Relaxed structures: amorphous Al56Si26Ta18 oxide

A learned potential made each cell by melting and quenching, and set its density. DFT then relaxed only the atoms.

A cell of the glass (Al15O49Si7Ta5), relaxed in r2SCAN:
76
Lattice="10.0688 0 0 0 10.0688 0 0 0 10.0688" pbc="T T T"
O 4.67 2.313 0.045
O 5.332 4.676 0.104
Ta 6.119 6.393 0.094
O 7.34 0.02 0.174
Al 1.926 6.605 0.483
O 7.713 2.956 0.626
Si 9.31 5.306 0.882
O 7.777 5.804 0.937
Al 6.014 3.223 0.955
Al 9.24 2.236 1.257
O 0.269 6.557 1.282
O 3.088 0.263 1.358
O 5.436 7.138 1.598
O 2.655 7.451 1.84
Si 7.601 9.709 1.794
O 9.754 4.137 1.992
O 8.279 8.286 2.028
O 8.652 0.818 2.191
O 0.684 9.207 2.402
O 5.349 3.517 2.478
O 6.214 9.816 2.547
O 0.583 2.02 2.551
Al 9.827 7.743 2.589
Al 4.119 7.152 2.738
Al 2.444 9.311 2.698
O 2.366 4.063 2.861
Si 0.864 3.549 3.106
Al 0.032 0.512 3.429
Al 4.047 3.943 3.476
O 3.936 8.738 3.544
O 4.329 5.799 3.902
Al 5.576 9.238 4.044
O 1.756 0.251 4.211
O 0.047 7.214 4.237
O 0.32 3.69 4.585
O 4.127 2.763 4.747
O 6.03 7.674 4.723
O 8.903 0.242 4.752
O 6.131 0.673 5.024
Si 5.257 6.342 5.235
Si 7.75 0.956 5.619
O 7.932 2.538 5.628
Si 4.812 1.662 5.653
Si 2.179 0.204 5.8
O 6.027 5.071 5.792
O 3.809 0.412 5.873
Al 9.281 3.638 5.936
Ta 0.111 6.767 6.085
O 9.002 5.392 6.178
O 4.192 6.823 6.38
O 1.937 8.791 6.427
O 1.382 1.292 6.652
O 1.675 5.961 6.739
O 5.421 2.273 6.983
O 7.556 0.216 7.124
Al 5.904 3.961 7.145
O 9.823 3.085 7.499
O 9.778 8.003 7.455
O 4.186 4.477 7.836
Ta 3.273 6.202 7.898
Al 1.227 8.735 8.032
O 7.213 4.023 8.235
Al 0.928 1.941 8.264
Ta 6.664 9.534 8.63
O 1.725 0.129 8.932
Al 8.713 3.438 8.908
O 6.995 7.766 8.885
O 4.813 9.87 8.87
O 4.64 6.921 9.023
O 2.015 7.471 8.995
O 2.5 2.49 9.068
Al 3.739 3.798 9.469
O 9.671 4.807 9.513
Ta 3.394 0.826 9.731
O 9.816 2.03 9.673
O 2.672 5.196 9.791

A cell of the glass (Al15O49Si7Ta5), relaxed in r2SCAN:
76
Lattice="10.0688 0 0 0 10.0688 0 0 0 10.0688" pbc="T T T"
O 6.68 4.839 0.113
O 5.167 0.126 0.17
O 9.658 0.929 0.362
Si 6.049 8.826 0.424
Si 1.139 1.394 0.539
Al 8.123 4.103 0.645
Al 1.812 8.281 0.552
O 7.583 9.257 0.709
O 7.726 2.431 1.153
O 2.656 5.057 1.194
Al 9.086 9.608 1.397
O 5.444 8.04 1.682
O 0.413 8.636 1.7
O 9.062 4.96 1.845
O 1.404 1.587 2.11
O 2.674 8.001 2.125
Al 7.689 1.846 2.784
Al 4.272 7.851 2.889
O 8.827 0.446 2.971
O 6.207 1.034 2.982
Ta 2.69 5.103 3.004
O 3.602 0.699 3.308
Al 1.198 7.942 3.292
O 3.538 3.394 3.357
O 1.056 6.125 3.363
Ta 9.529 4.61 3.594
O 4.033 6.221 3.566
Ta 2.319 1.999 3.717
O 8.458 3.102 3.761
O 1.163 3.727 3.818
Si 5.096 0.519 3.965
O 5.036 8.927 4.225
O 9.865 8.481 4.251
Si 9.46 9.996 4.407
O 0.744 0.865 4.706
O 2.358 8.246 4.731
O 8.871 5.634 5.014
O 5.217 1.25 5.357
O 8.497 0.246 5.642
O 6.584 7.039 5.603
O 2.71 1.981 5.688
Al 5.52 8.353 5.85
Si 2.457 8.135 6.299
Al 1.328 1.114 6.379
Al 4.286 2.034 6.542
Ta 8.066 6.416 6.558
O 4.051 7.88 6.822
O 6.313 9.491 6.842
O 1.633 6.963 7.005
Si 7.885 9.674 7.047
O 4.809 3.544 7.106
O 8.56 8.16 7.136
O 2.03 9.609 7.054
O 0.548 2.197 7.377
O 6.914 5.271 7.516
O 9.538 5.711 7.746
O 3.98 1.081 8.053
O 8.293 0.527 8.26
Si 0.868 6.293 8.281
Al 0.477 3.42 8.542
Ta 5.753 4.272 8.631
O 1.621 4.819 8.578
Al 4.435 7.252 8.624
Al 2.996 9.838 8.63
O 6.515 2.389 8.881
O 4.2 5.535 8.914
O 5.929 7.877 9.167
O 9.001 3.391 9.322
O 3.186 8.24 9.313
Al 5.033 1.616 9.432
Al 8.165 1.753 9.488
O 0.871 7.184 9.588
Al 2.959 4.298 9.711
O 4.287 3.161 9.821
O 1.571 2.76 9.86
O 1.97 0.111 10.028

A cell of the glass (Al17O52Si7Ta5), relaxed in r2SCAN:
81
Lattice="10.2583 0 0 0 10.2583 0 0 0 10.2583" pbc="T T T"
Al 6.534 1.491 0.06
O 2.791 5.879 0.153
Al 3.284 1.453 0.54
O 5.661 5.58 0.539
Al 8.605 4.098 0.806
O 4.948 1.835 0.987
Ta 1.795 4.571 1.021
O 2.673 10.175 0.998
Si 0.411 1.704 1.239
O 1.915 2.408 1.23
Al 6.23 8.913 1.18
O 9.796 3.041 1.507
O 6.744 0.34 1.558
O 4.593 8.482 1.615
Si 6.494 6.033 1.815
O 7.118 7.506 1.791
O 0.4 5.53 1.951
O 7.866 5.1 2.128
O 3.293 4.294 2.163
Si 3.411 9.42 2.229
O 0.276 0.753 2.615
Al 5.553 1.191 2.731
O 9.772 8.016 3.007
O 4.133 0.295 3.148
O 2.222 8.729 3.103
O 5.569 5.773 3.232
Ta 9.31 6.265 3.184
Al 0.638 9.338 3.258
Al 4.499 4.19 3.412
O 5.783 2.912 3.475
Al 10.238 1.566 4.248
O 8.743 2.33 4.38
O 7.776 6.447 4.399
O 6.372 0.678 4.475
O 0.141 5.532 4.558
Si 6.166 6.677 4.619
O 5.713 8.195 4.58
O 1.501 2.267 4.7
Al 7.057 2.281 4.704
O 3.474 4.172 4.844
O 0.117 10.084 4.899
Al 5.556 9.707 5.451
Si 2.445 3.198 5.575
O 5.495 5.899 5.844
O 10.199 7.751 6.005
O 3.974 10.205 6.11
O 6.902 2.885 6.349
Ta 0.798 6.074 6.252
Si 0.113 9.313 6.363
O 2.587 6.458 6.5
O 1.398 4.055 6.585
O 3.373 2.391 6.69
Al 4.226 5.999 6.998
O 6.246 9.272 7.126
O 1.544 9.363 7.075
O 9.238 9.905 7.386
Ta 2.818 0.451 7.48
O 0.982 1.5 7.73
O 9.942 5.671 7.7
O 9.255 2.807 8.117
Al 0.752 3.248 8.066
Ta 7.376 3.195 8.101
O 7.41 5.063 8.055
Al 4.185 2.939 8.196
O 4.225 4.673 8.255
Al 7.638 9.287 8.315
O 4.625 7.073 8.385
Al 5.111 8.746 8.434
O 8.293 7.626 8.468
Al 9.611 1.022 8.59
Si 8.613 6.084 8.629
O 5.735 2.291 8.671
O 3.714 9.698 8.724
O 7.795 0.762 9.007
O 3.159 1.876 9.088
O 1.196 3.976 9.557
Al 4.36 5.866 9.68
O 6.331 8.99 9.666
O 8.937 5.478 10.061
O 0.004 0.886 10.203
O 7.468 3.053 10.242

A cell of the glass (Al15O51Si8Ta5), relaxed in r2SCAN:
79
Lattice="10.2183 0 0 0 10.2183 0 0 0 10.2183" pbc="T T T"
Si 0.834 6.851 0.037
O 9.689 5.925 0.052
O 2.27 6.015 0.097
O 9.692 2.317 0.306
Ta 1.12 1.451 0.426
Si 3.668 9.947 0.552
O 6.598 5.219 1.154
O 2.18 9.942 1.224
Ta 6.454 3.274 1.333
O 0.602 7.682 1.455
O 2.128 2.376 1.69
O 4.701 9.91 1.772
O 7.972 7.06 1.892
O 0.031 0.464 1.993
O 4.795 3.021 2.076
O 7.654 2.361 2.344
Al 1.078 9.178 2.403
Si 6.568 6.304 2.457
O 5.354 7.305 2.648
Al 9.058 1.42 2.914
Al 3.255 2.862 2.952
Al 9.474 7.118 3.032
Al 4.539 8.79 3.086
O 10.071 5.509 3.373
O 2.743 8.609 3.58
O 2.361 4.193 3.684
O 6.771 5.309 3.68
O 10.175 8.652 3.7
O 9.958 2.613 3.786
O 8.164 0.265 4.027
Ta 0.638 4.128 4.338
O 3.625 2.019 4.503
O 5.473 9.541 4.46
O 8.377 7.287 4.564
Si 6.753 0.344 4.908
Al 8.928 8.937 5.046
Al 7.406 5.93 5.18
Si 2.572 8.366 5.258
O 6.249 1.776 5.355
O 4.028 7.611 5.612
Al 4.811 2.737 5.727
O 2.489 9.856 5.848
Al 2.62 1.355 5.872
O 1.528 7.31 5.854
O 4.622 4.43 5.983
O 7.273 9.432 5.998
O 1.296 2.451 6.091
O 7.808 4.556 6.15
O 0.446 4.796 6.106
Al 5.702 8.483 6.072
O 6.223 6.776 6.179
Al 4.613 6.061 6.408
O 9.826 9.182 6.555
O 3.861 1.963 7.079
Al 0.766 6.423 7.151
Al 0.892 3.485 7.458
O 9.26 6.295 7.496
Si 8.473 4.891 7.555
O 5.206 8.809 7.703
O 1.838 5.088 7.953
O 9.325 3.531 8.072
O 4.067 6.449 8.244
O 8.577 0.716 8.445
Ta 9.645 9.408 8.381
Al 3.426 2.377 8.751
O 7.448 5.181 8.808
O 0.851 7.583 8.769
O 1.639 2.544 8.892
Si 4.837 7.875 8.921
Si 3.031 5.323 9.052
Al 8.547 2.287 9.2
O 0.806 0.028 9.286
O 3.895 4.002 9.282
O 8.508 8.258 9.43
O 6.077 7.319 9.778
O 3.639 1.07 9.88
O 6.923 2.638 9.878
O 3.771 8.586 9.886
Ta 7.874 6.596 10.022

A cell of the glass (Al15O49Si7Ta5), relaxed in r2SCAN:
76
Lattice="10.0688 0 0 0 10.0688 0 0 0 10.0688" pbc="T T T"
O 2.764 0.898 0.114
O 3.921 8.429 0.363
Al 7.783 9.418 0.64
Ta 0.861 0.411 0.721
O 5.306 5.266 0.9
O 7.192 7.866 0.949
Si 5.798 1.497 1.11
O 6.386 2.945 1.095
O 3.06 3.72 1.133
O 7.831 5.481 1.285
O 9.363 9.724 1.272
Al 2.888 2.091 1.454
O 6.774 0.372 1.599
Si 3.274 8.05 1.788
Al 3.87 5.005 1.875
O 1.8 8.785 1.916
Al 6.564 4.395 2.037
O 3.136 6.512 2.133
Si 7.858 6.959 2.083
O 4.441 1.376 2.166
O 1.424 1.473 2.155
O 9.349 7.249 2.508
O 4.35 8.675 2.952
O 4.995 4.411 3.216
Al 0.509 8.277 3.169
O 7.759 3.889 3.305
O 6.814 6.925 3.338
Al 4.425 0.283 3.602
Al 5.682 8.012 4.028
O 10.046 9.62 4.045
O 1.379 7.249 4.294
O 6.04 9.855 4.414
Si 4.631 3.693 4.647
O 5.51 2.286 4.674
O 3.052 3.342 4.654
Ta 8.811 3.632 4.754
O 3.426 0.37 4.947
O 0.278 2.393 4.922
O 8.076 1.541 4.969
O 9.902 5.159 4.972
Si 6.536 1.146 5.216
Al 9.819 0.628 5.286
Si 0.838 6.355 5.477
O 4.995 7.313 5.451
O 5.043 4.637 5.923
Ta 1.94 2.598 6.146
O 7.701 4.017 6.141
O 2.16 5.539 6.093
O 1.392 0.741 6.41
Al 2.898 9.798 6.45
Ta 3.722 6.533 6.587
O 0.127 7.253 6.66
O 8.995 9.848 6.703
O 2.779 8.086 6.841
O 6.33 1.074 6.871
O 3.464 2.398 7.127
Al 6.381 4.362 7.144
O 0.837 3.301 7.503
Al 7.916 0.746 7.714
O 4.01 0.072 7.799
Al 4.882 1.725 7.96
O 8.491 2.305 8.022
Ta 9.639 8.435 8.066
O 5.474 3.393 8.336
O 4.247 5.954 8.26
O 6.866 5.413 8.527
Si 9.791 2.986 8.69
O 8.011 9.588 8.948
O 0.912 9.2 9.04
O 9.049 7.098 9.15
Al 5.286 4.959 9.286
O 9.432 4.346 9.396
Al 3.907 9.855 9.507
Al 8.29 5.595 9.6
O 5.271 1.042 9.667
O 0.276 1.852 9.718

A cell of the glass (Al17O52Si7Ta5), relaxed in r2SCAN:
81
Lattice="10.2583 0 0 0 10.2583 0 0 0 10.2583" pbc="T T T"
O 2.49 3.545 0.121
O 4.558 8.033 0.243
Al 6.023 1.559 0.323
O 7.375 2.728 0.451
Al 0.058 10.034 0.468
Al 6.193 4.316 0.681
O 4.965 2.917 0.851
Al 6.029 8.853 0.946
Si 8.915 2.41 0.972
O 9.101 0.841 1.114
Si 3.619 3.831 1.198
O 4.541 5.211 1.184
O 7.533 7.785 1.199
O 9.941 6.683 1.343
O 2.347 6.972 1.317
O 5.768 0.37 1.584
O 0.85 9.131 1.705
Al 4.012 6.874 1.783
Si 0.954 7.529 1.848
O 7.286 4.994 1.898
Al 8.389 6.442 2.034
O 5.254 8.154 2.447
O 9.097 2.926 2.525
O 3.062 3.486 2.664
Al 5.495 1.129 3.199
O 6.504 2.536 3.265
O 1.001 7.261 3.529
O 3.819 6.467 3.56
Ta 7.619 4.015 3.689
O 8.828 5.752 3.684
O 1.166 1.918 3.776
Al 9.708 1.879 3.881
Si 2.61 2.57 3.914
O 3.817 1.415 4.013
Si 5.211 8.477 4.02
O 5.683 10.033 4.281
Al 2.593 7.349 4.384
O 9.063 0.362 4.46
O 3.664 8.777 4.612
O 6.354 4.75 4.743
Al 10.176 6.427 4.793
O 6.123 7.559 4.918
O 8.803 3.051 4.989
O 2.631 3.469 5.269
Al 3.987 0.152 5.408
Al 5.559 6.065 5.531
O 9.23 7.722 5.524
O 0.279 4.872 5.713
O 1.71 6.749 5.778
Ta 8.876 9.478 5.933
O 4 5.706 6.251
O 2.484 10.238 6.331
Ta 2.233 4.961 6.376
Al 9.483 3.689 6.534
O 4.982 0.828 6.666
O 7.386 9.76 6.949
O 10.243 9.942 7.074
O 6.251 5.981 7.171
O 0.131 2.553 7.504
O 8.324 4.422 7.546
Al 4.382 1.977 7.84
O 4.402 3.652 7.77
O 4.84 8.658 7.915
Al 4.818 5.27 8.047
Al 5.997 9.957 8.034
Ta 1.647 10.183 7.966
O 1.686 4.507 8.071
O 2.662 1.667 8.221
Si 7.435 5.546 8.218
O 3.706 6.368 8.767
O 8.191 6.772 8.835
O 2.461 8.765 8.859
O 5.477 1.187 9.006
Si 3.904 7.931 8.991
Ta 1.189 2.848 9.077
O 6.306 4.958 9.318
O 9.713 8.975 9.551
O 6.824 9.359 9.635
O 0.992 0.895 9.659
Al 8.222 8.212 9.777
O 9.965 3.167 10.256
